Relaxed surfaces of Pd3Au2Hg2Cd4 (Cmmm)

Miller indices refer to the conventional cell with roughly a = 3.1 Å, b = 41.7 Å, c = 3.1 Å. A slab's termination, or an adsorbate's site, needn't be the most stable one. Unless it was free, the lattice is the bulk crystal's, which may come from another functional.

A (010) slab (2 Au, 4 Cd, 2 Hg and 3 Pd atoms), relaxed in RPBE:
11
Lattice="3.202 0 0 0 3.1515 0 0 0 33.5151" pbc="T T F"
Hg 0 1.576 6.896
Au 1.601 0 9.396
Cd 0 1.576 11.347
Pd 1.601 0 13.158
Cd 0 1.576 14.96
Pd 1.601 0 16.758
Cd 0 1.576 18.555
Pd 1.601 0 20.357
Cd 0 1.576 22.168
Au 1.601 0 24.119
Hg 0 1.576 26.619

A (010) slab with O added as an adsorbate (8 Au, 16 Cd, 8 Hg, 1 O and 12 Pd atoms), relaxed in RPBE with the first 36 atoms held:
45
Lattice="-6.4039 0 0 -3.202 -6.303 0 0 0 33.5151" pbc="T T F"
Hg -6.404 -4.727 5.646
Hg -3.202 -4.727 5.646
Hg -6.404 -1.576 5.646
Hg -3.202 -1.576 5.646
Au -4.803 -3.151 8.146
Au -1.601 -3.151 8.146
Au -4.803 0 8.146
Au -1.601 0 8.146
Cd -6.404 -4.727 10.097
Cd -3.202 -4.727 10.097
Cd -6.404 -1.576 10.097
Cd -3.202 -1.576 10.097
Pd -4.803 -3.151 11.908
Pd -1.601 -3.151 11.908
Pd -4.803 0 11.908
Pd -1.601 0 11.908
Cd -6.404 -4.727 13.71
Cd -3.202 -4.727 13.71
Cd -6.404 -1.576 13.71
Cd -3.202 -1.576 13.71
Pd -4.803 -3.151 15.508
Pd -1.601 -3.151 15.508
Pd -4.803 0 15.508
Pd -1.601 0 15.508
Cd -6.404 -4.727 17.305
Cd -3.202 -4.727 17.305
Cd -6.404 -1.576 17.305
Cd -3.202 -1.576 17.305
Pd -4.803 -3.151 19.107
Pd -1.601 -3.151 19.107
Pd -4.803 0 19.107
Pd -1.601 0 19.107
Cd -6.404 -4.727 20.918
Cd -3.202 -4.727 20.918
Cd -6.404 -1.576 20.918
Cd -3.202 -1.576 20.918
Au -8.005 -6.276 22.834
Au -8.005 -3.179 22.834
Au -4.803 -3.125 22.883
Au -1.601 -0.027 22.883
Hg -6.166 -4.727 25.272
Hg -3.44 -4.727 25.272
Hg -6.404 -1.576 25.322
Hg -3.202 -1.576 25.322
O -8.005 -4.727 26.26

A (010) slab with O added as an adsorbate (8 Au, 16 Cd, 8 Hg, 1 O and 12 Pd atoms), relaxed in RPBE with the first 36 atoms held:
45
Lattice="-6.4039 0 0 -3.202 -6.303 0 0 0 33.5151" pbc="T T F"
Hg -6.404 -4.727 5.646
Hg -3.202 -4.727 5.646
Hg -6.404 -1.576 5.646
Hg -3.202 -1.576 5.646
Au -4.803 -3.151 8.146
Au -1.601 -3.151 8.146
Au -4.803 0 8.146
Au -1.601 0 8.146
Cd -6.404 -4.727 10.097
Cd -3.202 -4.727 10.097
Cd -6.404 -1.576 10.097
Cd -3.202 -1.576 10.097
Pd -4.803 -3.151 11.908
Pd -1.601 -3.151 11.908
Pd -4.803 0 11.908
Pd -1.601 0 11.908
Cd -6.404 -4.727 13.71
Cd -3.202 -4.727 13.71
Cd -6.404 -1.576 13.71
Cd -3.202 -1.576 13.71
Pd -4.803 -3.151 15.508
Pd -1.601 -3.151 15.508
Pd -4.803 0 15.508
Pd -1.601 0 15.508
Cd -6.404 -4.727 17.305
Cd -3.202 -4.727 17.305
Cd -6.404 -1.576 17.305
Cd -3.202 -1.576 17.305
Pd -4.803 -3.151 19.107
Pd -1.601 -3.151 19.107
Pd -4.803 0 19.107
Pd -1.601 0 19.107
Cd -6.404 -4.727 20.918
Cd -3.202 -4.727 20.918
Cd -6.404 -1.576 20.918
Cd -3.202 -1.576 20.918
Au -1.602 0 22.817
Au -4.804 -3.169 22.857
Au -1.602 -3.134 22.857
Au -4.801 0 22.93
Hg -3.091 -4.63 25.242
Hg -6.293 -1.673 25.242
Hg -6.509 -4.636 25.251
Hg -3.307 -1.667 25.251
O -1.59 0 25.523

A (010) slab (8 Au, 16 Cd, 8 Hg and 12 Pd atoms), relaxed in RPBE with the first 36 atoms held:
44
Lattice="-6.4039 0 0 -3.202 -6.303 0 0 0 33.5151" pbc="T T F"
Hg -6.404 -4.727 5.646
Hg -3.202 -4.727 5.646
Hg -6.404 -1.576 5.646
Hg -3.202 -1.576 5.646
Au -4.803 -3.151 8.146
Au -1.601 -3.151 8.146
Au -4.803 0 8.146
Au -1.601 0 8.146
Cd -6.404 -4.727 10.097
Cd -3.202 -4.727 10.097
Cd -6.404 -1.576 10.097
Cd -3.202 -1.576 10.097
Pd -4.803 -3.151 11.908
Pd -1.601 -3.151 11.908
Pd -4.803 0 11.908
Pd -1.601 0 11.908
Cd -6.404 -4.727 13.71
Cd -3.202 -4.727 13.71
Cd -6.404 -1.576 13.71
Cd -3.202 -1.576 13.71
Pd -4.803 -3.151 15.508
Pd -1.601 -3.151 15.508
Pd -4.803 0 15.508
Pd -1.601 0 15.508
Cd -6.404 -4.727 17.305
Cd -3.202 -4.727 17.305
Cd -6.404 -1.576 17.305
Cd -3.202 -1.576 17.305
Pd -4.803 -3.151 19.107
Pd -1.601 -3.151 19.107
Pd -4.803 0 19.107
Pd -1.601 0 19.107
Cd -6.404 -4.727 20.918
Cd -3.202 -4.727 20.918
Cd -6.404 -1.576 20.918
Cd -3.202 -1.576 20.918
Au -4.803 -3.075 22.859
Au -1.601 -3.075 22.86
Au -4.803 -0.077 22.86
Au -1.601 -0.077 22.859
Hg -6.406 -4.727 24.965
Hg -3.2 -4.727 24.965
Hg -6.404 -1.576 27.915
Hg -3.202 -1.576 27.915

A (010) slab with O2H added as an adsorbate (8 Au, 16 Cd, 1 H, 8 Hg, 2 O and 12 Pd atoms), relaxed in RPBE with the first 36 atoms held:
47
Lattice="-6.4039 0 0 -3.202 -6.303 0 0 0 33.5151" pbc="T T F"
Hg -6.404 -4.727 5.646
Hg -3.202 -4.727 5.646
Hg -6.404 -1.576 5.646
Hg -3.202 -1.576 5.646
Au -4.803 -3.151 8.146
Au -1.601 -3.151 8.146
Au -4.803 0 8.146
Au -1.601 0 8.146
Cd -6.404 -4.727 10.097
Cd -3.202 -4.727 10.097
Cd -6.404 -1.576 10.097
Cd -3.202 -1.576 10.097
Pd -4.803 -3.151 11.908
Pd -1.601 -3.151 11.908
Pd -4.803 0 11.908
Pd -1.601 0 11.908
Cd -6.404 -4.727 13.71
Cd -3.202 -4.727 13.71
Cd -6.404 -1.576 13.71
Cd -3.202 -1.576 13.71
Pd -4.803 -3.151 15.508
Pd -1.601 -3.151 15.508
Pd -4.803 0 15.508
Pd -1.601 0 15.508
Cd -6.404 -4.727 17.305
Cd -3.202 -4.727 17.305
Cd -6.404 -1.576 17.305
Cd -3.202 -1.576 17.305
Pd -4.803 -3.151 19.107
Pd -1.601 -3.151 19.107
Pd -4.803 0 19.107
Pd -1.601 0 19.107
Cd -6.404 -4.727 20.918
Cd -3.202 -4.727 20.918
Cd -6.404 -1.576 20.918
Cd -3.202 -1.576 20.918
Au -7.968 -3.155 22.837
Au -7.942 -6.298 22.854
Au -4.842 -3.058 22.865
Au -1.637 -0.083 22.866
Hg -3.398 -4.817 24.726
Hg -6.381 -2.919 25.474
Hg -3.223 -0.477 25.533
O -2.26 -4.336 26.599
O -3.075 -3.774 27.669
H -3.141 -4.542 28.271
Hg -2.462 -0.085 30.239
